Relaxed point defects in NiFe2O4 (P4122)

Each is one defect in a periodic cell, named by the atoms that it adds and removes. Nearby atoms may have rearranged, and its site needn't be the most stable one. Unless it was free, the lattice is the bulk crystal's, which may come from another functional.

One Ni vacancy (Fe32Ni15O64, net moment 28 μB), relaxed in r2SCAN+U:
111
Lattice="-11.8182 0 0 0 -11.8182 0 5.9091 5.9091 8.3568" pbc="T T T"
O -7.316 -11.659 0.039
Fe -8.97 -10.38 0.024
O -7.411 -5.852 0.02
O -1.51 -5.823 0.026
Fe -2.965 -4.476 0.009
O -7.32 -9.005 0.073
O -1.665 -8.837 0.088
O -7.417 -2.999 0.065
O -1.514 -3.039 0.07
O -1.674 -0.034 0.051
Fe -10.329 -7.38 1.041
Fe -4.432 -7.411 1.045
Fe -10.332 -1.49 1.045
Fe -4.432 -1.445 1.039
O -8.79 -10.307 2.033
O -2.889 -10.313 2.012
Fe -1.379 -8.904 2.031
O -8.793 -4.399 2.012
O -2.899 -4.398 2.026
O -5.97 -10.313 2.084
Fe -7.343 -8.876 2.108
O -5.975 -7.422 2.119
O -0.073 -7.409 2.106
Ni -7.368 -5.912 2.087
Ni -1.476 -5.915 2.084
O -5.98 -4.401 2.061
O -0.082 -4.406 2.062
Fe -7.34 -2.951 2.09
Fe -1.444 -2.947 2.083
O -5.971 -1.493 2.113
O -0.077 -1.508 2.109
Ni -7.367 0.012 2.099
Ni -1.45 0.011 2.063
O -8.778 -7.424 2.158
O -2.901 -7.416 2.165
O -8.781 -1.507 2.163
O -2.896 -1.499 2.159
O -0.111 1.503 2.201
Fe 1.475 -4.434 3.121
Fe -4.409 1.48 3.138
Fe 1.465 1.475 3.142
Fe -4.439 -4.426 3.156
O -7.415 -8.801 4.118
O -1.521 -8.781 4.105
O -7.415 -5.992 4.143
O -1.507 -5.978 4.143
O -7.419 -2.879 4.1
O -1.511 -2.887 4.099
O -1.511 -0.078 4.141
Ni -5.906 -7.374 4.186
Fe -2.949 -7.352 4.162
Ni -0.01 -7.375 4.168
Fe 2.951 -7.343 4.178
O -4.402 -5.987 4.214
O 1.5 -5.981 4.195
O -4.392 -2.872 4.249
O 1.503 -2.892 4.236
Ni -5.903 -1.466 4.186
Ni -0.007 -1.465 4.169
Fe -8.863 -1.434 4.177
Fe -2.963 -1.442 4.193
O -7.413 -0.072 4.16
O -4.406 -0.069 4.211
O 1.503 -0.083 4.212
O -4.401 -8.796 4.255
O 1.506 -8.788 4.254
Fe -7.378 -4.434 5.213
Fe -1.504 -4.429 5.217
Fe -7.388 1.475 5.234
Fe -1.474 1.484 5.199
O -3.016 -7.409 6.195
O 0.058 -7.402 6.242
O 2.868 -7.416 6.192
O -5.802 -4.406 6.154
Fe 1.43 -2.967 6.247
O -5.839 -1.5 6.248
O -3.012 -1.507 6.19
O 0.063 -1.513 6.236
O 2.866 -1.515 6.197
O -5.836 4.401 6.246
Ni -4.463 -5.897 6.292
Ni 1.454 -5.897 6.255
O -3.023 -4.404 6.342
O 0.057 -4.404 6.27
O 2.878 -4.398 6.322
Fe -4.534 -2.995 6.324
Ni -4.437 -0.006 6.27
Ni 1.456 -0.003 6.268
O -5.831 1.503 6.292
O -3.014 1.511 6.329
O 0.067 1.508 6.294
O 2.881 1.51 6.342
Fe -4.469 2.962 6.272
Fe 1.427 2.958 6.265
Fe -1.481 -1.502 7.309
Fe 4.417 -1.471 7.313
Fe 4.419 4.419 7.31
Fe -1.48 4.464 7.316
O -4.239 -5.943 8.304
O 1.403 -5.75 8.315
Fe 3.057 -4.471 8.331
O 1.407 -3.095 8.282
O -4.247 -2.928 8.266
O -4.403 0.087 8.329
O 1.499 0.057 8.335
Fe -2.947 1.433 8.345
O -4.399 2.87 8.284
O 1.505 2.91 8.29
Ni -0.002 -4.435 8.356
Ni -0.002 1.468 8.356
Ni 5.907 1.463 8.356
